Relaxed structures from a DFT study of CF2 adsorbed on bare Ni(111)

They can include metastable forms and reference structures, such as a clean host or a free molecule. Learned potentials proposed many of the starting structures, and made any amorphous part.

A slab (CF2Ni64, net moment 49.7 μB), relaxed in r2SCAN+rVV10 with the first 32 atoms held:
67
Lattice="9.8011 0 0 -4.9006 8.488 0 0 0 23" pbc="T T F"
Ni 0 1.415 5
Ni 2.45 1.415 5
Ni 4.901 1.415 5
Ni 7.351 1.415 5
Ni -1.225 3.537 5
Ni 1.225 3.537 5
Ni 3.675 3.537 5
Ni 6.126 3.537 5
Ni -2.45 5.659 5
Ni 0 5.659 5
Ni 2.45 5.659 5
Ni 4.901 5.659 5
Ni -3.675 7.781 5
Ni -1.225 7.781 5
Ni 1.225 7.781 5
Ni 3.675 7.781 5
Ni 1.225 0.707 7.001
Ni 3.675 0.707 7.001
Ni 6.126 0.707 7.001
Ni 8.576 0.707 7.001
Ni 0 2.829 7.001
Ni 2.45 2.829 7.001
Ni 4.901 2.829 7.001
Ni 7.351 2.829 7.001
Ni -1.225 4.951 7.001
Ni 1.225 4.951 7.001
Ni 3.675 4.951 7.001
Ni 6.126 4.951 7.001
Ni -2.45 7.073 7.001
Ni 0 7.073 7.001
Ni 2.45 7.073 7.001
Ni 4.901 7.073 7.001
Ni -1.21 2.119 8.987
Ni 1.236 2.122 8.993
Ni 3.687 2.116 8.989
Ni 6.136 2.116 8.989
Ni -2.435 4.24 8.992
Ni 0.015 4.247 9.001
Ni 2.459 4.239 8.99
Ni 4.912 4.236 8.989
Ni 1.229 6.35 9.002
Ni -3.657 6.357 8.992
Ni -1.2 6.351 9.008
Ni 3.68 6.357 8.993
Ni -4.887 8.48 8.988
Ni -2.434 8.477 8.992
Ni 0.011 8.477 8.992
Ni 2.459 8.476 8.988
Ni 0.018 1.399 10.974
Ni 2.47 1.404 10.976
Ni 4.918 1.409 10.976
Ni 7.37 1.404 10.971
Ni -1.221 3.502 10.961
Ni 1.256 3.509 10.971
Ni 3.699 3.523 10.978
Ni 6.139 3.524 10.975
Ni 2.488 5.646 10.974
Ni 4.919 5.647 10.975
Ni -2.453 5.651 10.975
Ni -3.662 7.772 10.978
Ni -1.221 7.787 10.973
Ni 1.257 7.794 10.961
Ni 3.698 7.772 10.974
Ni 0.013 5.652 11.103
C 0.041 5.632 12.861
F -0.438 4.699 13.66
F 0.542 6.553 13.661

A slab (CF2Ni64, net moment 38.8 μB), relaxed in rev-vdW-DF2 with the first 32 atoms held:
67
Lattice="9.8913 0 0 -4.9457 8.5661 0 0 0 23.2116" pbc="T T F"
Ni 0 1.428 5.046
Ni 2.472 1.428 5.046
Ni 4.946 1.428 5.046
Ni 7.419 1.428 5.046
Ni -1.236 3.57 5.046
Ni 1.236 3.57 5.046
Ni 3.709 3.57 5.046
Ni 6.182 3.57 5.046
Ni -2.473 5.711 5.046
Ni 0 5.711 5.046
Ni 2.473 5.711 5.046
Ni 4.946 5.711 5.046
Ni -3.709 7.853 5.046
Ni -1.236 7.853 5.046
Ni 1.236 7.853 5.046
Ni 3.709 7.853 5.046
Ni 1.236 0.714 7.065
Ni 3.709 0.714 7.065
Ni 6.182 0.714 7.065
Ni 8.655 0.714 7.065
Ni 0 2.855 7.065
Ni 2.472 2.855 7.065
Ni 4.946 2.855 7.065
Ni 7.419 2.855 7.065
Ni -1.236 4.997 7.065
Ni 1.236 4.997 7.065
Ni 3.709 4.997 7.065
Ni 6.182 4.997 7.065
Ni -2.473 7.138 7.065
Ni 0 7.138 7.065
Ni 2.473 7.138 7.065
Ni 4.946 7.138 7.065
Ni 1.241 2.131 9.074
Ni 3.71 2.138 9.071
Ni 6.189 2.138 9.072
Ni 8.658 2.131 9.075
Ni -2.464 4.284 9.075
Ni 0.005 4.281 9.071
Ni 2.473 4.283 9.075
Ni 4.95 4.282 9.077
Ni -3.702 6.425 9.076
Ni -1.23 6.432 9.083
Ni 1.24 6.432 9.083
Ni 3.712 6.424 9.076
Ni -4.941 8.559 9.082
Ni -2.455 8.555 9.099
Ni 0.004 8.561 9.078
Ni 2.464 8.554 9.099
Ni 4.949 1.474 11.046
Ni 0.006 5.657 11.048
Ni 0.004 1.418 11.076
Ni 2.471 1.427 11.071
Ni 7.429 1.426 11.071
Ni -1.235 3.554 11.07
Ni 1.244 3.554 11.069
Ni 3.71 3.578 11.07
Ni 6.191 3.578 11.071
Ni -2.473 5.707 11.069
Ni 2.485 5.706 11.069
Ni 4.951 5.714 11.075
Ni -3.693 7.848 11.08
Ni 3.702 7.846 11.079
Ni -1.202 7.853 11.204
Ni 1.214 7.852 11.206
C 0.004 7.838 12.678
F 4.949 0.338 13.527
F 0.007 6.759 13.513

A slab (CF2Ni64, net moment 39 μB), relaxed in vdW-DF2 with the first 32 atoms held:
67
Lattice="10.2343 0 0 -5.1172 8.8632 0 0 0 24.0166" pbc="T T F"
Ni 0 1.478 5.221
Ni 2.558 1.478 5.221
Ni 5.118 1.478 5.221
Ni 7.676 1.478 5.221
Ni -1.279 3.693 5.221
Ni 1.279 3.693 5.221
Ni 3.837 3.693 5.221
Ni 6.397 3.693 5.221
Ni -2.558 5.909 5.221
Ni 0 5.909 5.221
Ni 2.558 5.909 5.221
Ni 5.118 5.909 5.221
Ni -3.837 8.125 5.221
Ni -1.279 8.125 5.221
Ni 1.279 8.125 5.221
Ni 3.837 8.125 5.221
Ni 1.279 0.738 7.31
Ni 3.837 0.738 7.31
Ni 6.397 0.738 7.31
Ni 8.955 0.738 7.31
Ni 0 2.954 7.31
Ni 2.558 2.954 7.31
Ni 5.118 2.954 7.31
Ni 7.676 2.954 7.31
Ni -1.279 5.17 7.31
Ni 1.279 5.17 7.31
Ni 3.837 5.17 7.31
Ni 6.397 5.17 7.31
Ni -2.558 7.386 7.31
Ni 0 7.386 7.31
Ni 2.558 7.386 7.31
Ni 5.118 7.386 7.31
Ni 1.281 2.204 9.386
Ni 3.833 2.215 9.381
Ni 6.402 2.214 9.382
Ni 8.954 2.204 9.387
Ni -2.551 4.436 9.388
Ni 0.001 4.43 9.38
Ni 2.553 4.435 9.388
Ni 5.118 4.434 9.39
Ni -3.834 6.651 9.39
Ni -1.276 6.663 9.399
Ni 1.279 6.662 9.399
Ni 3.836 6.65 9.389
Ni 2.54 8.849 9.421
Ni -2.54 8.85 9.422
Ni 0.001 8.859 9.395
Ni 5.118 8.856 9.397
Ni 5.115 1.555 11.414
Ni 0 5.832 11.415
Ni -0.001 1.468 11.46
Ni 2.55 1.48 11.454
Ni 7.681 1.479 11.454
Ni -1.285 3.675 11.453
Ni 1.284 3.675 11.452
Ni 3.831 3.713 11.453
Ni 6.402 3.712 11.454
Ni -2.565 5.909 11.451
Ni 2.564 5.909 11.452
Ni 5.116 5.919 11.46
Ni -3.821 8.123 11.467
Ni 3.819 8.121 11.466
Ni -1.245 8.132 11.634
Ni 1.243 8.131 11.637
C -0.005 8.116 13.129
F 5.112 0.333 13.997
F -0.003 7.015 13.975

A slab (Ni64, net moment 39.7 μB), relaxed in rev-vdW-DF2 with the first 32 atoms held:
64
Lattice="9.8913 0 0 -4.9457 8.5661 0 0 0 23.2116" pbc="T T F"
Ni 0 1.428 5.046
Ni 2.472 1.428 5.046
Ni 4.946 1.428 5.046
Ni 7.419 1.428 5.046
Ni -1.236 3.57 5.046
Ni 1.236 3.57 5.046
Ni 3.709 3.57 5.046
Ni 6.182 3.57 5.046
Ni -2.473 5.711 5.046
Ni 0 5.711 5.046
Ni 2.473 5.711 5.046
Ni 4.946 5.711 5.046
Ni -3.709 7.853 5.046
Ni -1.236 7.853 5.046
Ni 1.236 7.853 5.046
Ni 3.709 7.853 5.046
Ni 1.236 0.714 7.065
Ni 3.709 0.714 7.065
Ni 6.182 0.714 7.065
Ni 8.655 0.714 7.065
Ni 0 2.855 7.065
Ni 2.472 2.855 7.065
Ni 4.946 2.855 7.065
Ni 7.419 2.855 7.065
Ni -1.236 4.997 7.065
Ni 1.236 4.997 7.065
Ni 3.709 4.997 7.065
Ni 6.182 4.997 7.065
Ni -2.473 7.138 7.065
Ni 0 7.138 7.065
Ni 2.473 7.138 7.065
Ni 4.946 7.138 7.065
Ni -1.232 2.138 9.079
Ni 1.241 2.138 9.079
Ni 3.714 2.139 9.078
Ni 6.186 2.139 9.078
Ni -2.468 4.28 9.079
Ni 0.005 4.28 9.079
Ni 2.477 4.28 9.078
Ni 4.951 4.28 9.078
Ni -3.705 6.422 9.078
Ni -1.232 6.421 9.078
Ni 1.242 6.422 9.079
Ni 3.714 6.422 9.078
Ni -4.941 8.563 9.079
Ni -2.468 8.563 9.078
Ni 0.005 8.563 9.079
Ni 2.478 8.563 9.078
Ni 0.005 1.425 11.074
Ni 2.478 1.425 11.074
Ni 4.951 1.425 11.074
Ni 7.423 1.425 11.074
Ni -1.232 3.566 11.074
Ni 1.242 3.566 11.074
Ni 3.714 3.567 11.074
Ni 6.187 3.567 11.074
Ni -2.468 5.708 11.074
Ni 0.005 5.708 11.074
Ni 2.478 5.708 11.074
Ni 4.951 5.708 11.074
Ni -3.704 7.85 11.074
Ni -1.232 7.85 11.074
Ni 1.242 7.85 11.074
Ni 3.714 7.85 11.074

A slab (Ni64, net moment 39.7 μB), relaxed in vdW-DF2 with the first 32 atoms held:
64
Lattice="10.2343 0 0 -5.1172 8.8632 0 0 0 24.0166" pbc="T T F"
Ni 0 1.478 5.221
Ni 2.558 1.478 5.221
Ni 5.118 1.478 5.221
Ni 7.676 1.478 5.221
Ni -1.279 3.693 5.221
Ni 1.279 3.693 5.221
Ni 3.837 3.693 5.221
Ni 6.397 3.693 5.221
Ni -2.558 5.909 5.221
Ni 0 5.909 5.221
Ni 2.558 5.909 5.221
Ni 5.118 5.909 5.221
Ni -3.837 8.125 5.221
Ni -1.279 8.125 5.221
Ni 1.279 8.125 5.221
Ni 3.837 8.125 5.221
Ni 1.279 0.738 7.31
Ni 3.837 0.738 7.31
Ni 6.397 0.738 7.31
Ni 8.955 0.738 7.31
Ni 0 2.954 7.31
Ni 2.558 2.954 7.31
Ni 5.118 2.954 7.31
Ni 7.676 2.954 7.31
Ni -1.279 5.17 7.31
Ni 1.279 5.17 7.31
Ni 3.837 5.17 7.31
Ni 6.397 5.17 7.31
Ni -2.558 7.386 7.31
Ni 0 7.386 7.31
Ni 2.558 7.386 7.31
Ni 5.118 7.386 7.31
Ni 0 -0.001 9.393
Ni 2.559 0 9.395
Ni 5.117 -0.001 9.393
Ni 7.675 -0.001 9.394
Ni -1.28 2.215 9.393
Ni 1.279 2.215 9.392
Ni 3.838 2.215 9.392
Ni 6.396 2.215 9.393
Ni -2.558 4.431 9.392
Ni 0 4.432 9.393
Ni 2.558 4.431 9.393
Ni 5.117 4.431 9.392
Ni -3.838 6.647 9.393
Ni -1.279 6.648 9.393
Ni 1.279 6.648 9.393
Ni 3.837 6.647 9.393
Ni -0.003 1.478 11.461
Ni 2.556 1.478 11.461
Ni 5.114 1.48 11.46
Ni 7.673 1.478 11.461
Ni -1.282 3.693 11.461
Ni 1.277 3.693 11.461
Ni 3.835 3.695 11.46
Ni 6.394 3.695 11.46
Ni -2.561 5.91 11.461
Ni -0.002 5.908 11.461
Ni 2.556 5.91 11.461
Ni 5.114 5.91 11.461
Ni -3.84 8.126 11.462
Ni -1.281 8.126 11.463
Ni 1.276 8.126 11.463
Ni 3.835 8.126 11.462
